Relaxed structures from a DFT study of Be on Ga's site at the As core of the 90° Shockley partial in GaAs (F-43m)

They can include metastable forms and reference structures, such as a clean host or a free molecule. Learned potentials proposed many of the starting structures, and made any amorphous part.

The defect in the dipole's cell (As288BeGa287, charge +1), relaxed in r2SCAN:
576
Lattice="19.6274 -19.6999 0.0151 21.968 19.6999 -0.0305 0 0 16.0337" pbc="T T T"
Ga 22.721 -15.989 0.008
As 22.621 -13.536 0.006
Ga 17.997 -12.71 0.009
As 10.981 -10.259 0.019
As 17.969 -10.249 0.007
Ga 20.288 -9.432 0.005
As 20.325 -6.973 0.005
As 27.205 -6.989 -0.001
Ga 22.645 -6.152 0.001
Ga 29.511 -6.196 0.011
Ga 8.599 -6.129 0.014
Ga 15.703 -6.145 0.001
As 8.508 -3.665 0.016
As 15.828 -3.686 -0.001
As 22.773 -3.692 -0.002
As 29.564 -3.744 0.009
Ga 3.809 -2.875 0.01
Ga 18.19 -2.871 0.003
As 18.527 -0.424 0.001
Ga 1.108 0.419 0.006
As 35.443 2.821 -0.002
As 21.146 2.872 -0.006
As 14.355 3.002 -0.005
Ga 23.482 3.706 -0.01
Ga 37.751 3.708 -0.017
Ga 16.646 3.757 -0.004
As 30.605 6.094 0.025
As 16.71 6.19 0.005
As 23.586 6.161 -0.005
Ga 32.939 6.949 -0.005
Ga 19.007 6.994 -0.003
Ga 25.918 6.97 -0.001
As 12.132 9.417 -0.012
As 19.023 9.439 0.001
As 25.95 9.434 -0.004
Ga 14.425 10.226 0.02
Ga 21.321 10.264 -0.008
Ga 28.276 10.252 0.007
As 21.28 12.719 -0.013
As 28.249 12.721 -0.009
Ga 16.678 13.467 -0.012
Ga 23.583 13.539 -0.015
As 23.471 15.997 -0.026
As 3.461 -0.419 0.06
Ga 7.895 0.423 0.068
Ga 30.594 3.604 0.074
As 14.39 12.663 0.052
Ga 31.893 -3.041 0.159
Ga 13.9 0.619 0.247
As 32.428 -0.64 0.698
Ga 11.628 0.617 1.329
As 34.719 -0.623 1.729
Ga 12.176 -6.064 1.946
As 12.237 -3.575 1.861
As 28.792 -0.482 1.943
Ga 24.337 0.421 1.925
As 10.967 2.935 1.903
As 16.981 -16.819 2.006
Ga 19.283 -15.984 2.011
As 19.168 -13.532 2.01
As 26.043 -13.502 1.99
Ga 14.469 -12.749 2.013
Ga 21.472 -12.71 2.008
As 14.466 -10.265 2.008
As 21.438 -10.257 2.007
As 28.307 -10.256 1.992
Ga 30.617 -9.501 2.003
Ga 9.818 -9.402 2.027
Ga 16.8 -9.436 2.013
Ga 23.741 -9.43 2.007
As 30.606 -7.079 2.007
As 16.841 -6.966 2.018
As 23.77 -6.98 2.006
As 9.829 -6.907 2.014
Ga 19.179 -6.154 2.011
Ga 26.078 -6.175 2
As 5.021 -3.677 2.022
As 19.309 -3.692 2.016
As 26.17 -3.719 1.998
Ga 35.097 -3.044 2.001
Ga 21.651 -2.861 1.999
Ga 28.479 -2.942 2.009
Ga 14.676 -2.822 1.983
As 21.975 -0.412 1.98
Ga 17.489 0.429 2.023
Ga 39.273 0.428 1.962
As 4.236 2.874 1.998
As 17.717 2.88 2.003
As 24.642 2.869 1.984
Ga 34.153 3.565 2.003
Ga 20.028 3.704 2
Ga 27.019 3.661 1.991
Ga 6.488 3.763 1.962
Ga 13.214 3.826 1.976
As 27.092 6.132 1.997
As 34.101 6.068 1.992
As 13.269 6.241 2.005
As 20.13 6.157 2.002
Ga 29.44 6.933 2.036
Ga 8.702 7.017 1.951
Ga 15.576 6.994 2.009
Ga 22.441 6.986 2
As 15.576 9.428 2.021
As 22.473 9.444 1.999
As 29.464 9.423 2.011
Ga 17.87 10.243 2.006
Ga 24.789 10.265 1.999
As 17.827 12.689 2.002
As 24.761 12.728 1.993
Ga 20.113 13.522 1.993
Ga 27.079 13.558 1.998
As 19.994 15.977 1.975
Ga 22.277 16.81 1.974
As 21.969 19.27 1.975
Ga 32.892 -6.297 2.111
Ga 7.342 -2.81 2.059
As 15.184 -0.403 2.064
Ga 4.635 0.429 2.056
As 31.711 2.76 2.131
As 32.844 -3.869 2.222
As 7.025 -0.354 2.198
Ga 31.044 0.376 2.439
As 11.759 -0.368 3.667
Ga 11.172 -2.768 3.917
As 38.077 -0.433 3.907
Ga 27.652 0.397 3.899
Ga 35.684 0.406 3.867
Ga 9.858 3.812 3.935
As 9.845 6.237 3.949
As 20.437 -16.824 4.014
Ga 22.724 -15.987 4.016
As 15.675 -13.545 4.013
As 22.615 -13.54 4.013
Ga 17.996 -12.718 4.012
Ga 24.905 -12.715 4.008
As 10.982 -10.268 4.024
As 17.971 -10.259 4.012
As 24.865 -10.273 4.009
Ga 27.161 -9.474 4
Ga 13.304 -9.396 4.004
Ga 20.289 -9.439 4.011
As 20.328 -6.982 4.011
As 27.16 -7.044 4.007
As 13.325 -6.904 3.984
Ga 29.472 -6.335 4.013
Ga 22.643 -6.154 4.008
Ga 15.682 -6.115 4.019
Ga 8.671 -6.022 4.024
As 29.46 -3.922 4.005
As 36.229 -3.769 4.028
As 22.763 -3.699 4.004
As 15.78 -3.646 4.03
As 8.693 -3.509 4.027
Ga 3.782 -2.887 4.015
Ga 18.165 -2.852 4.017
Ga 25.081 -2.88 4
As 3.451 -0.429 4.014
As 25.348 -0.426 3.971
Ga 1.125 0.424 3.991
Ga 20.873 0.423 4.014
As 28.153 2.822 4.021
As 14.292 2.885 3.964
As 21.157 2.872 4.001
As 35.416 2.851 3.991
As 7.573 2.992 3.987
Ga 16.59 3.7 4.003
Ga 23.495 3.7 3.992
Ga 37.751 3.695 3.974
As 16.682 6.152 4.013
As 23.599 6.162 3.998
Ga 32.941 6.936 4.005
Ga 12.139 7.025 4.007
Ga 18.986 6.967 4.005
Ga 25.931 6.98 3.999
As 12.128 9.447 4.012
As 19.011 9.417 4.006
As 25.971 9.452 3.998
Ga 14.439 10.201 4.038
Ga 21.31 10.251 4.003
Ga 28.302 10.288 4.007
As 21.27 12.707 3.998
As 28.306 12.776 3.996
Ga 16.686 13.481 4.017
Ga 23.572 13.528 3.993
As 23.45 15.984 3.983
Ga 18.844 16.813 3.977
As 18.513 -0.406 4.064
Ga 14.062 0.421 4.058
Ga 30.577 3.6 4.127
As 30.599 6.089 4.069
As 14.419 12.626 4.078
Ga 31.672 -3.052 4.243
Ga 8.052 0.608 4.263
As 31.157 -0.645 4.767
Ga 10.319 0.611 5.349
As 28.854 -0.629 5.761
As 34.779 -0.489 5.921
Ga 39.245 0.418 5.922
As 10.945 2.93 5.916
As 16.958 -16.827 6.013
Ga 19.268 -15.994 6.017
As 19.158 -13.54 6.02
As 26.043 -13.5 6.025
Ga 14.506 -12.707 6.017
Ga 21.465 -12.719 6.019
As 21.431 -10.265 6.018
As 28.309 -10.255 6.006
As 14.484 -10.237 6.006
Ga 30.612 -9.477 6.034
Ga 9.818 -9.406 6.028
Ga 16.815 -9.426 6.015
Ga 23.733 -9.441 6.012
As 30.604 -7.052 6.043
As 16.854 -6.964 6.01
As 23.757 -6.993 6.014
As 9.829 -6.911 6.026
Ga 19.189 -6.152 6.013
Ga 26.065 -6.203 6.015
Ga 12.173 -6.064 6.007
As 26.132 -3.758 6.014
As 5 -3.703 6.011
As 19.318 -3.695 6.011
As 12.228 -3.571 6.003
Ga 28.436 -3.035 5.998
Ga 35.072 -2.955 6.021
Ga 21.659 -2.866 6.014
Ga 7.312 -2.833 6.012
As 21.981 -0.418 6.014
Ga 4.481 0.432 6.039
Ga 24.309 0.433 5.997
As 4.232 2.885 6.007
As 17.7 2.871 6.011
As 24.624 2.879 6.006
Ga 13.237 3.731 5.975
Ga 20.022 3.692 6.003
Ga 26.985 3.69 6.001
Ga 34.234 3.681 6.035
Ga 6.498 3.765 6.018
As 20.126 6.149 6.008
As 34.154 6.146 6.009
As 13.258 6.173 5.996
As 27.081 6.153 6.012
Ga 8.707 7.011 5.97
Ga 15.557 6.973 6.021
Ga 22.44 6.975 6.002
Ga 29.426 6.96 6.047
As 15.571 9.412 6.044
As 22.471 9.434 6.004
As 29.458 9.44 6.02
Ga 17.868 10.225 6.012
Ga 24.787 10.252 6.002
As 17.835 12.669 6.011
As 24.752 12.714 5.996
Ga 20.113 13.527 6
Ga 27.069 13.537 5.994
As 19.995 15.986 5.991
Ga 22.279 16.819 5.988
As 21.976 19.281 5.959
Ga 32.902 -6.287 6.097
Ga 14.641 -2.793 6.056
As 6.777 -0.412 6.097
Ga 17.336 0.428 6.066
As 31.91 2.814 6.148
As 32.859 -3.857 6.188
As 14.936 -0.341 6.194
Ga 32.551 0.429 6.467
As 10.189 -0.397 7.672
Ga 10.827 -2.795 7.918
As 25.512 -0.425 7.938
Ga 27.915 0.405 7.907
Ga 35.926 0.383 7.88
Ga 9.872 3.782 7.933
As 20.432 -16.824 8.022
Ga 22.721 -15.989 8.025
As 15.678 -13.534 8.025
As 22.622 -13.535 8.023
Ga 17.997 -12.709 8.026
Ga 24.903 -12.673 8.018
As 10.981 -10.259 8.036
As 17.969 -10.249 8.024
As 24.879 -10.234 8.018
Ga 13.313 -9.422 8.014
Ga 20.289 -9.432 8.023
Ga 27.184 -9.431 8.01
As 20.326 -6.973 8.023
As 27.205 -6.988 8.02
As 13.354 -6.946 7.992
Ga 22.646 -6.151 8.021
Ga 29.512 -6.194 8.045
Ga 8.599 -6.129 8.031
Ga 15.703 -6.145 8.018
As 36.207 -3.795 8.02
As 8.508 -3.665 8.032
As 15.828 -3.685 8.015
As 22.775 -3.691 8.021
As 29.568 -3.742 8.042
Ga 3.809 -2.875 8.026
Ga 18.19 -2.871 8.02
Ga 25.104 -2.868 8.022
As 18.527 -0.424 8.018
As 38.227 -0.441 7.96
Ga 1.109 0.42 8.024
Ga 20.856 0.425 8.002
As 28.191 2.848 7.982
As 35.443 2.821 8.02
As 7.625 2.891 8.001
As 21.146 2.872 8.011
As 14.355 3.002 8.012
Ga 23.481 3.706 8.009
Ga 37.751 3.707 8.002
Ga 16.646 3.757 8.013
As 30.605 6.093 8.046
As 9.84 6.211 7.968
As 16.71 6.19 8.023
As 23.586 6.161 8.012
Ga 32.939 6.949 8.015
Ga 12.14 6.991 7.998
Ga 19.007 6.994 8.014
Ga 25.918 6.97 8.017
As 12.132 9.417 8.01
As 19.023 9.439 8.019
As 25.95 9.434 8.013
Ga 21.321 10.264 8.009
Ga 28.276 10.252 8.024
As 21.28 12.719 8.005
As 28.249 12.721 8.008
Ga 16.679 13.466 8.007
Ga 23.583 13.539 8.002
As 23.472 15.997 7.991
Ga 18.83 16.792 8.001
As 3.462 -0.419 8.077
Ga 7.895 0.424 8.084
Ga 30.596 3.602 8.107
Ga 14.426 10.225 8.05
As 14.392 12.662 8.102
Ga 31.891 -3.046 8.286
Ga 13.9 0.619 8.264
As 32.43 -0.633 8.746
Ga 11.628 0.617 9.345
As 34.726 -0.635 9.749
As 12.236 -3.575 9.878
As 10.967 2.935 9.92
As 16.982 -16.819 10.024
Ga 19.284 -15.983 10.028
As 19.169 -13.532 10.027
As 26.044 -13.5 10.007
Ga 14.468 -12.749 10.031
Ga 21.472 -12.709 10.025
As 14.466 -10.265 10.025
As 21.44 -10.256 10.024
As 28.31 -10.251 10.01
Ga 30.618 -9.488 10.023
Ga 9.817 -9.401 10.044
Ga 16.8 -9.436 10.03
Ga 23.742 -9.429 10.026
As 30.61 -7.068 10.035
As 16.841 -6.966 10.035
As 23.772 -6.979 10.023
As 9.829 -6.906 10.031
Ga 19.179 -6.154 10.028
Ga 26.079 -6.171 10.024
Ga 12.176 -6.064 9.963
As 5.022 -3.677 10.039
As 19.308 -3.692 10.034
As 26.193 -3.719 10.025
Ga 35.037 -3.071 10.04
Ga 21.649 -2.861 10.02
Ga 14.675 -2.822 9.999
As 28.809 -0.494 9.966
As 21.975 -0.412 9.999
Ga 17.489 0.429 10.04
Ga 24.338 0.421 9.95
Ga 39.273 0.428 9.982
As 4.237 2.875 10.015
As 17.717 2.879 10.02
As 24.642 2.869 10.002
Ga 34.146 3.563 10.026
Ga 20.028 3.704 10.017
Ga 27.019 3.661 10.014
Ga 6.489 3.765 9.979
Ga 13.214 3.826 9.993
As 27.091 6.133 10.015
As 34.101 6.068 10.01
As 13.269 6.241 10.023
As 20.13 6.157 10.018
Ga 8.703 7.021 9.968
Ga 15.576 6.993 10.028
Ga 22.441 6.986 10.017
As 15.578 9.426 10.045
As 22.473 9.444 10.016
As 29.464 9.425 10.028
Ga 17.87 10.244 10.024
Ga 24.789 10.265 10.015
As 17.827 12.689 10.023
As 24.761 12.728 10.009
Ga 20.112 13.521 10.011
Ga 27.079 13.558 10.014
As 20 15.976 9.999
Ga 22.281 16.811 9.994
As 21.97 19.27 9.993
Ga 32.881 -6.227 10.143
Ga 28.515 -2.961 10.083
Ga 7.343 -2.81 10.076
As 15.184 -0.403 10.081
Ga 4.635 0.43 10.073
Ga 29.44 6.935 10.054
As 7.025 -0.353 10.215
As 31.713 2.745 10.157
As 32.772 -3.815 10.387
Ga 31.058 0.35 10.527
As 11.759 -0.368 11.683
Ga 11.171 -2.768 11.934
As 38.075 -0.433 11.924
Ga 27.669 0.387 11.919
Ga 35.68 0.402 11.884
As 20.438 -16.823 12.031
Ga 22.726 -15.984 12.032
As 15.675 -13.546 12.029
As 22.618 -13.537 12.03
Ga 17.995 -12.718 12.029
Ga 24.908 -12.71 12.025
As 10.982 -10.268 12.041
As 17.971 -10.259 12.029
As 24.872 -10.266 12.026
Ga 27.169 -9.459 12.017
Ga 13.304 -9.395 12.021
Ga 20.289 -9.439 12.028
As 20.328 -6.982 12.027
As 27.176 -7.029 12.023
As 13.325 -6.904 12.001
Ga 29.478 -6.27 12.03
Ga 22.643 -6.154 12.025
Ga 15.681 -6.116 12.036
Ga 8.671 -6.022 12.041
As 29.624 -3.871 12.033
As 36.224 -3.768 12.048
As 22.765 -3.699 12.021
As 15.778 -3.646 12.047
As 8.693 -3.508 12.044
Ga 3.785 -2.887 12.032
Ga 18.162 -2.852 12.033
Ga 25.086 -2.884 12.016
As 3.451 -0.429 12.031
As 25.358 -0.429 11.989
Ga 1.125 0.425 12.008
Ga 20.872 0.423 12.031
As 28.156 2.818 12.038
As 35.416 2.849 12.008
As 14.293 2.884 11.981
As 21.157 2.873 12.018
As 7.573 2.993 12.004
Ga 16.591 3.698 12.02
Ga 23.494 3.701 12.01
Ga 37.749 3.695 11.991
Ga 9.858 3.813 11.952
As 16.683 6.149 12.031
As 9.846 6.239 11.966
As 23.599 6.163 12.015
Ga 32.94 6.936 12.022
Ga 12.139 7.029 12.023
Ga 18.986 6.967 12.022
Ga 25.931 6.981 12.016
As 19.012 9.417 12.023
As 12.128 9.45 12.028
As 25.971 9.453 12.015
Ga 21.31 10.25 12.02
Ga 28.302 10.29 12.024
As 21.271 12.706 12.015
As 28.305 12.777 12.013
Ga 16.676 13.486 12.035
Ga 23.572 13.527 12.01
As 23.454 15.984 12.001
Ga 18.836 16.812 11.994
As 18.512 -0.406 12.081
Ga 14.062 0.421 12.075
Ga 30.578 3.602 12.143
As 30.598 6.091 12.085
Ga 14.435 10.215 12.055
As 14.408 12.638 12.095
Be 31.649 -3.051 12.271
Ga 8.052 0.608 12.279
As 31.183 -0.793 12.776
Ga 10.32 0.611 13.366
As 28.877 -0.647 13.769
As 34.776 -0.49 13.936
Ga 39.243 0.417 13.937
As 10.945 2.93 13.932
As 16.958 -16.827 14.029
Ga 19.267 -15.994 14.033
As 19.158 -13.54 14.037
As 26.044 -13.499 14.042
Ga 14.504 -12.709 14.033
Ga 21.465 -12.719 14.036
As 21.431 -10.265 14.035
As 28.311 -10.253 14.021
As 14.484 -10.238 14.022
Ga 30.612 -9.467 14.048
Ga 9.818 -9.405 14.045
Ga 16.814 -9.426 14.031
Ga 23.733 -9.441 14.027
As 16.853 -6.965 14.027
As 23.757 -6.994 14.03
As 30.607 -7.045 14.048
As 9.829 -6.911 14.043
Ga 19.188 -6.152 14.029
Ga 26.064 -6.204 14.025
Ga 12.173 -6.064 14.024
As 26.147 -3.763 14.022
As 5.001 -3.703 14.029
As 19.316 -3.695 14.027
As 12.227 -3.571 14.021
Ga 28.459 -3.055 13.967
Ga 35.012 -2.968 14.018
Ga 21.656 -2.866 14.026
Ga 7.313 -2.833 14.029
As 21.982 -0.418 14.03
Ga 24.311 0.432 14.009
As 4.233 2.885 14.023
As 17.7 2.87 14.028
As 24.625 2.878 14.022
Ga 13.237 3.731 13.991
Ga 20.022 3.692 14.02
Ga 26.986 3.689 14.014
Ga 34.226 3.675 14.048
Ga 6.498 3.766 14.035
As 20.126 6.15 14.025
As 34.153 6.142 14.024
As 13.258 6.173 14.012
As 27.08 6.153 14.027
Ga 8.707 7.014 13.985
Ga 15.557 6.973 14.035
Ga 22.44 6.975 14.019
As 22.471 9.434 14.022
As 29.458 9.442 14.036
Ga 17.868 10.226 14.028
Ga 24.787 10.252 14.019
As 17.834 12.669 14.025
As 24.753 12.714 14.013
Ga 20.111 13.527 14.016
Ga 27.069 13.537 14.011
As 20 15.985 14.002
Ga 22.281 16.82 14.003
As 21.975 19.281 13.975
Ga 32.889 -6.22 14.099
As 32.77 -3.799 14.055
Ga 14.64 -2.793 14.073
As 6.777 -0.412 14.114
Ga 4.482 0.432 14.056
Ga 17.336 0.428 14.083
Ga 29.425 6.962 14.062
As 15.571 9.411 14.054
As 14.936 -0.341 14.211
As 31.905 2.801 14.155
Ga 32.522 0.403 14.422
As 10.189 -0.397 15.69
Ga 10.827 -2.795 15.935
As 25.515 -0.425 15.95
Ga 27.924 0.4 15.891
Ga 35.923 0.384 15.886
Ga 9.872 3.782 15.95
As 20.432 -16.825 16.039
As 15.678 -13.534 16.041
Ga 24.903 -12.674 16.034
As 24.879 -10.234 16.034
Ga 13.313 -9.423 16.03
Ga 27.183 -9.432 16.025
As 13.354 -6.946 16.008
As 36.202 -3.794 16.003
Ga 25.101 -2.868 16.018
As 38.224 -0.441 15.976
Ga 20.856 0.425 16.017
As 28.192 2.845 15.995
As 7.625 2.89 16.018
As 9.84 6.211 15.984
Ga 12.14 6.99 16.013
Ga 18.826 16.792 16.002
